Relaxed surfaces of PtAlSi (F-43m)

Miller indices refer to the conventional cell with roughly a = 5.8 Å. A slab's termination, or an adsorbate's site, needn't be the most stable one. Unless it was free, the lattice is the bulk crystal's, which may come from another functional.

A (111) slab (3 Al, 3 Pt and 3 Si atoms), relaxed in RPBE with the first 5 atoms held:
9
Lattice="4.1523 0 0 -2.0761 3.596 0 0 0 22.6958" pbc="T T F"
Al 2.076 1.199 6.002
Pt 0 0 6.73
Si 0 2.397 7.531
Al 0 0 9.25
Pt 0 2.397 10.098
Si 2.076 1.199 10.985
Al 0 2.397 12.656
Pt 2.076 1.199 13.507
Si 0 0 14.178

A (111) slab with H added as an adsorbate (9 Al, 1 H, 9 Pt and 9 Si atoms), relaxed in RPBE with the first 15 atoms held:
28
Lattice="0 7.192 0 -6.2284 3.596 0 0 0 22.6958" pbc="T T F"
Al -2.076 1.199 6.002
Al -4.152 4.795 6.002
Al 0 4.795 6.002
Pt 0 0 6.73
Pt -2.076 3.596 6.73
Pt -4.152 7.192 6.73
Si -4.152 2.397 7.531
Si 0 2.397 7.531
Si -2.076 5.993 7.531
Al 0 0 9.25
Al -2.076 3.596 9.25
Al -4.152 7.192 9.25
Pt -4.152 2.397 10.098
Pt 0 2.397 10.098
Pt -2.076 5.993 10.098
Si -2.075 1.198 10.871
Si -4.153 4.794 10.871
Si 0 4.796 10.871
Al -4.185 2.416 12.649
Al 0 2.36 12.649
Al -2.044 6.012 12.649
Pt -2.102 1.213 13.413
Pt -4.127 4.809 13.413
Pt 0 4.765 13.413
Si -2.076 3.596 14.036
Si -4.153 7.192 14.036
Si 0 0 14.155
H -0.001 7.191 15.658

A (111) slab with H added as an adsorbate (9 Al, 1 H, 9 Pt and 9 Si atoms), relaxed in RPBE with the first 15 atoms held:
28
Lattice="0 7.192 0 -6.2284 3.596 0 0 0 22.6958" pbc="T T F"
Si 0 0 6.045
Si -2.076 3.596 6.045
Si -4.152 7.192 6.045
Pt -2.076 1.199 6.714
Pt -4.152 4.795 6.714
Pt 0 4.795 6.714
Al -4.152 2.397 7.55
Al 0 2.397 7.55
Al -2.076 5.993 7.55
Si -2.076 1.199 9.25
Si -4.152 4.795 9.25
Si 0 4.795 9.25
Pt -4.152 2.397 10.098
Pt 0 2.397 10.098
Pt -2.076 5.993 10.098
Al -2.074 3.596 10.871
Al -4.151 7.194 10.871
Al -0.003 7.19 10.977
Si -0.02 2.384 12.62
Si -2.046 6.011 12.623
Si -4.174 9.579 12.62
Pt -2.101 3.594 13.411
Pt -4.167 7.172 13.411
Pt -0.038 7.17 13.616
Al -0.015 4.736 14.123
Al -2.134 8.407 14.123
Al -4.13 4.808 14.172
H -5.531 3.999 15.136

A (111) slab with H added as an adsorbate (9 Al, 1 H, 9 Pt and 9 Si atoms), relaxed in RPBE with the first 15 atoms held:
28
Lattice="0 7.192 0 -6.2284 3.596 0 0 0 22.6958" pbc="T T F"
Si 0 0 6.045
Si -2.076 3.596 6.045
Si -4.152 7.192 6.045
Pt -2.076 1.199 6.714
Pt -4.152 4.795 6.714
Pt 0 4.795 6.714
Al -4.152 2.397 7.55
Al 0 2.397 7.55
Al -2.076 5.993 7.55
Si -2.076 1.199 9.25
Si -4.152 4.795 9.25
Si 0 4.795 9.25
Pt -4.152 2.397 10.098
Pt 0 2.397 10.098
Pt -2.076 5.993 10.098
Al -2.075 3.595 10.801
Al -4.152 7.194 10.801
Al -0.001 7.191 10.801
Si -4.152 2.439 12.67
Si -6.192 5.972 12.67
Si -2.113 5.972 12.67
Pt -2.073 3.594 13.32
Pt -4.152 7.196 13.32
Pt -0.003 7.19 13.32
Al -2.076 1.199 13.963
Al 0 4.795 13.963
Al -4.152 4.795 14.278
H -4.152 4.795 15.885

A (111) slab with CO added as an adsorbate (9 Al, 1 C, 1 O, 9 Pt and 9 Si atoms), relaxed in RPBE with the first 15 atoms held:
29
Lattice="0 7.192 0 -6.2284 3.596 0 0 0 22.6958" pbc="T T F"
Si 0 0 6.045
Si -2.076 3.596 6.045
Si -4.152 7.192 6.045
Pt -2.076 1.199 6.714
Pt -4.152 4.795 6.714
Pt 0 4.795 6.714
Al -4.152 2.397 7.55
Al 0 2.397 7.55
Al -2.076 5.993 7.55
Si -2.076 1.199 9.25
Si -4.152 4.795 9.25
Si 0 4.795 9.25
Pt -4.152 2.397 10.098
Pt 0 2.397 10.098
Pt -2.076 5.993 10.098
Al 0 0 10.858
Al -2.076 3.596 10.859
Al -4.152 7.192 10.859
Si -4.152 2.401 12.649
Si -6.225 5.991 12.649
Si -2.079 5.991 12.648
Pt -2.075 3.595 13.394
Pt -4.152 7.193 13.393
Pt -0.002 7.191 13.391
Al -2.077 1.199 14.097
Al -4.153 4.794 14.13
Al 0 4.794 14.097
C -4.181 4.781 16.143
O -4.2 4.772 17.297

A (111) slab with CO added as an adsorbate (9 Al, 1 C, 1 O, 9 Pt and 9 Si atoms), relaxed in RPBE with the first 15 atoms held:
29
Lattice="0 7.192 0 -6.2284 3.596 0 0 0 22.6958" pbc="T T F"
Al -2.076 1.199 6.002
Al -4.152 4.795 6.002
Al 0 4.795 6.002
Pt 0 0 6.73
Pt -2.076 3.596 6.73
Pt -4.152 7.192 6.73
Si -4.152 2.397 7.531
Si 0 2.397 7.531
Si -2.076 5.993 7.531
Al 0 0 9.25
Al -2.076 3.596 9.25
Al -4.152 7.192 9.25
Pt -4.152 2.397 10.098
Pt 0 2.397 10.098
Pt -2.076 5.993 10.098
Si -2.072 1.196 10.897
Si -4.156 4.792 10.897
Si 0 4.8 10.897
Al -4.146 2.394 12.639
Al 0 2.404 12.638
Al -2.082 5.99 12.638
Pt -2.085 1.204 13.46
Pt -4.143 4.8 13.458
Pt 0 4.784 13.459
Si -2.075 3.596 14.069
Si -4.152 7.192 14.069
Si -0.002 7.192 14.077
C -6.218 3.596 15.922
O -6.215 3.596 17.081
